Relaxed crystal structures

ZrNi4Ir (F-43m), relaxed in r2SCAN:
{"group": "F-43m", "cell": {"a": 6.707}, "sites": [["Zr", "4a", 0, 0, 0], ["Ni", "16e", 0.6233, 0.6233, 0.6233], ["Ir", "4c", 0.25, 0.25, 0.25]]}

GdNi3ZnB (P6/mmm), relaxed in r2SCAN:
{"group": "P6/mmm", "cell": {"a": 5.124, "c": 6.782}, "sites": [["Gd", "1a", 0, 0, 0], ["Gd", "1b", 0, 0, 0.5], ["Ni", "6i", 0.5, 0, 0.2983], ["Zn", "2c", "1/3", "2/3", 0], ["B", "2d", "1/3", "2/3", 0.5]]}

GdNiRh (Imma), relaxed in r2SCAN:
{"group": "Imma", "cell": {"a": 5.022, "b": 5.392, "c": 7.301}, "sites": [["Gd", "4e", 0, 0.25, 0.6204], ["Ni", "4c", 0.25, 0.25, 0.25], ["Rh", "4a", 0, 0, 0]]}

UNi2Si3 (I4/mmm), relaxed in r2SCAN:
{"group": "I4/mmm", "cell": {"a": 3.893, "c": 23.88}, "sites": [["U", "4e", 0, 0, 0.1507], ["Ni", "4d", 0, 0.5, 0.25], ["Ni", "4e", 0, 0, 0.4015], ["Si", "4e", 0, 0, 0.3032], ["Si", "8g", 0, 0.5, 0.0492]]}

GdZrNi2As2 (P63/mmc), relaxed in r2SCAN:
{"group": "P6_3/mmc", "cell": {"a": 3.984, "c": 15.02}, "sites": [["Gd", "2a", 0, 0, 0], ["Zr", "2b", 0, 0, 0.25], ["Ni", "4f", "1/3", "2/3", 0.1579], ["As", "4f", "1/3", "2/3", 0.6239]]}

GdZrNi2As2 (P-3m1), relaxed in r2SCAN:
{"group": "P-3m1", "cell": {"a": 3.946, "c": 7.679}, "sites": [["Gd", "1a", 0, 0, 0], ["Zr", "1b", 0, 0, 0.5], ["Ni", "2d", "1/3", "2/3", 0.2814], ["As", "2d", "1/3", "2/3", 0.7425]]}
